Relaxed crystal structures

Cs4Al3Cl13 (R3), relaxed in r2SCAN+rVV10:
{"group": "R3", "cell": {"a": 18.555, "c": 7.116}, "sites": [["Cs", "3a", 0, 0, 0.5], ["Cs", "9b", 0.2162, 0.0898, 0.9866], ["Al", "9b", 0.341, 0.1765, 0.5163], ["Cl", "3a", 0, 0, 0.0011], ["Cl", "9b", 0.207, 0.1047, 0.4782], ["Cl", "9b", 0.4037, 0.2207, 0.2519], ["Cl", "9b", 0.3646, 0.2716, 0.7129], ["Cl", "9b", 0.3758, 0.0937, 0.6418]]}

Cs3Li2Hf2Cl13 (C2), relaxed in r2SCAN+rVV10:
{"group": "C2", "cell": {"a": 10.484, "b": 10.163, "c": 10.458, "beta": 88.27}, "sites": [["Cs", "2a", 0, 0.5213, 0], ["Cs", "2b", 0, 0, 0.5], ["Cs", "2b", 0, 0.5021, 0.5], ["Li", "4c", 0.113, 0.1044, 0.1151], ["Hf", "4c", 0.2523, 0.7446, 0.2513], ["Cl", "2a", 0, -0.028, 0], ["Cl", "4c", 0.0223, 0.7496, 0.2612], ["Cl", "4c", 0.4919, 0.7556, 0.2514], ["Cl", "4c", 0.2585, 0.9933, 0.2542], ["Cl", "4c", 0.2538, 0.5092, 0.2552], ["Cl", "4c", 0.2616, 0.7537, 0.0164], ["Cl", "4c", 0.2569, 0.7538, 0.4859]]}

Cs3Lu2Mg2Cl13 (C2), relaxed in r2SCAN+rVV10:
{"group": "C2", "cell": {"a": 10.614, "b": 10.364, "c": 10.612, "beta": 90.2}, "sites": [["Cs", "2a", 0, 0.525, 0], ["Cs", "2b", 0, -0.0101, 0.5], ["Cs", "2b", 0, 0.5125, 0.5], ["Mg", "4c", 0.125, 0.1256, 0.1248], ["Lu", "4c", 0.2453, 0.74, 0.2557], ["Cl", "2a", 0, -0.0066, 0], ["Cl", "4c", 0.011, 0.7544, 0.2545], ["Cl", "4c", 0.4979, 0.7606, 0.2482], ["Cl", "4c", 0.2607, 1.0019, 0.2502], ["Cl", "4c", 0.2493, 0.5023, 0.2498], ["Cl", "4c", 0.255, 0.7616, 0.0047], ["Cl", "4c", 0.2646, 0.7562, 0.4905]]}

Cs3Lu2Zn2Cl13 (C2), relaxed in r2SCAN+rVV10:
{"group": "C2", "cell": {"a": 10.459, "b": 10.335, "c": 10.53, "beta": 90.08}, "sites": [["Cs", "2a", 0, 0.525, 0], ["Cs", "2b", 0, -0.0022, 0.5], ["Cs", "2b", 0, 0.5201, 0.5], ["Zn", "4c", 0.1215, 0.1293, 0.1198], ["Lu", "4c", 0.2442, 0.7454, 0.2523], ["Cl", "2a", 0, -0.0026, 0], ["Cl", "4c", 0.0071, 0.7588, 0.2524], ["Cl", "4c", 0.5012, 0.7625, 0.2438], ["Cl", "4c", 0.2546, 0.0091, 0.2442], ["Cl", "4c", 0.249, 0.5073, 0.2498], ["Cl", "4c", 0.255, 0.7637, -0.0006], ["Cl", "4c", 0.2662, 0.7653, 0.4883]]}

Cs2Li2Al3Cl13 (P1), relaxed in r2SCAN+rVV10:
{"group": "P1", "cell": {"a": 6.388, "b": 8.272, "c": 11.209, "alpha": 76.78, "beta": 74.01, "gamma": 74.89}, "sites": [["Cs", "1a", 0.2, 0.6, 0.2], ["Cs", "1a", 0.0174, 0.0169, 0.6645], ["Li", "1a", 0.6423, 0.9393, 0.3852], ["Li", "1a", 0.6479, 0.956, 0.0637], ["Al", "1a", 0.046, 0.1627, 0.1266], ["Al", "1a", 0.4645, 0.3607, 0.5301], ["Al", "1a", 0.5842, 0.6473, 0.7911], ["Cl", "1a", 0.6161, 0.7885, 0.2499], ["Cl", "1a", 0.0165, 0.0123, -0.0005], ["Cl", "1a", 0.377, 0.2135, 0.066], ["Cl", "1a", 0.8118, 0.3952, 0.1299], ["Cl", "1a", 0.0136, 0.0044, 0.3116], ["Cl", "1a", 0.4006, 0.2137, 0.4072], ["Cl", "1a", 0.8025, 0.3867, 0.4675], ["Cl", "1a", 0.2306, 0.5967, 0.5172], ["Cl", "1a", 0.4153, 0.2128, 0.7147], ["Cl", "1a", 0.6438, 0.7979, 0.9101], ["Cl", "1a", 0.2441, 0.6291, 0.8546], ["Cl", "1a", 0.814, 0.4128, 0.7966], ["Cl", "1a", 0.6348, 0.8023, 0.6041]]}

Cs2Li2Al3Cl13 (P1), relaxed in r2SCAN+rVV10:
{"group": "P1", "cell": {"a": 6.475, "b": 9.67, "c": 9.138, "alpha": 109.07, "beta": 87.38, "gamma": 97.41}, "sites": [["Cs", "1a", 0.733, 0.4, 0.467], ["Cs", "1a", 0.2962, 0.0167, 0.6253], ["Li", "1a", -0.024, 0.4006, 0.9041], ["Li", "1a", 0.733, 0.0182, 0.8488], ["Al", "1a", 0.2062, 0.2003, 0.1419], ["Al", "1a", 0.7952, 0.8013, 0.3316], ["Al", "1a", 0.2694, 0.6271, 0.7751], ["Cl", "1a", 0.8282, 0.1941, 0.7265], ["Cl", "1a", 0.0232, 0.0085, -0.0073], ["Cl", "1a", 0.5189, 0.2072, 0.0542], ["Cl", "1a", 0.0734, 0.3951, 0.1462], ["Cl", "1a", 0.2034, 0.2099, 0.3786], ["Cl", "1a", 0.6197, 0.5993, 0.2035], ["Cl", "1a", 0.1137, 0.8047, 0.2627], ["Cl", "1a", 0.6595, 0.9879, 0.319], ["Cl", "1a", 0.7862, 0.8085, 0.5756], ["Cl", "1a", 0.4671, 0.8179, 0.908], ["Cl", "1a", 0.9493, 0.6229, 0.8543], ["Cl", "1a", 0.3679, 0.43, 0.7979], ["Cl", "1a", 0.2685, 0.615, 0.5382]]}

Cs2Li2Al3Cl13 (P1), relaxed in r2SCAN+rVV10:
{"group": "P1", "cell": {"a": 6.468, "b": 9.533, "c": 9.054, "alpha": 108.25, "beta": 88.25, "gamma": 97.4}, "sites": [["Cs", "1a", 0.733, 0.4, 0.467], ["Cs", "1a", 0.2785, 0.0268, 0.6342], ["Li", "1a", 0.7646, 0.412, 0.9504], ["Li", "1a", 0.7251, 0.0064, 0.8392], ["Al", "1a", 0.1867, 0.2092, 0.1388], ["Al", "1a", 0.7849, 0.8055, 0.3324], ["Al", "1a", 0.2673, 0.6206, 0.7803], ["Cl", "1a", 0.8084, 0.2001, 0.737], ["Cl", "1a", 0.011, 0.0079, 0.9957], ["Cl", "1a", 0.5042, 0.2111, 0.0564], ["Cl", "1a", 0.0562, 0.4016, 0.1301], ["Cl", "1a", 0.1923, 0.2184, 0.3774], ["Cl", "1a", 0.6062, 0.6009, 0.1975], ["Cl", "1a", 0.1024, 0.8095, 0.2672], ["Cl", "1a", 0.6437, 0.9924, 0.3213], ["Cl", "1a", 0.7735, 0.8043, 0.5748], ["Cl", "1a", 0.4589, 0.8191, 0.9135], ["Cl", "1a", 0.9491, 0.6148, 0.8585], ["Cl", "1a", 0.3996, 0.4288, 0.7939], ["Cl", "1a", 0.2572, 0.6173, 0.5434]]}

Cs2Na2Al3Cl13 (P1), relaxed in r2SCAN+rVV10:
{"group": "P1", "cell": {"a": 6.543, "b": 9.72, "c": 9.299, "alpha": 107.6, "beta": 88.23, "gamma": 95.21}, "sites": [["Cs", "1a", 0.733, 0.4, 0.467], ["Cs", "1a", 0.2693, 0.019, 0.6141], ["Na", "1a", 0.7416, 0.419, 0.9476], ["Na", "1a", 0.7112, -0.0063, 0.8504], ["Al", "1a", 0.2058, 0.2155, 0.1449], ["Al", "1a", 0.7792, 0.8038, 0.3289], ["Al", "1a", 0.2564, 0.6131, 0.7726], ["Cl", "1a", 0.8003, 0.1916, 0.7126], ["Cl", "1a", 0.0575, 0.0203, -0.001], ["Cl", "1a", 0.5253, 0.2177, 0.0747], ["Cl", "1a", 0.0703, 0.4032, 0.1325], ["Cl", "1a", 0.1964, 0.2207, 0.3764], ["Cl", "1a", 0.5981, 0.6086, 0.2087], ["Cl", "1a", 0.0907, 0.8028, 0.2591], ["Cl", "1a", 0.639, 0.9884, 0.3121], ["Cl", "1a", 0.7725, 0.7997, 0.5631], ["Cl", "1a", 0.4486, 0.7888, 0.9148], ["Cl", "1a", 0.941, 0.6286, 0.8438], ["Cl", "1a", 0.3695, 0.4143, 0.7816], ["Cl", "1a", 0.2656, 0.6181, 0.5443]]}
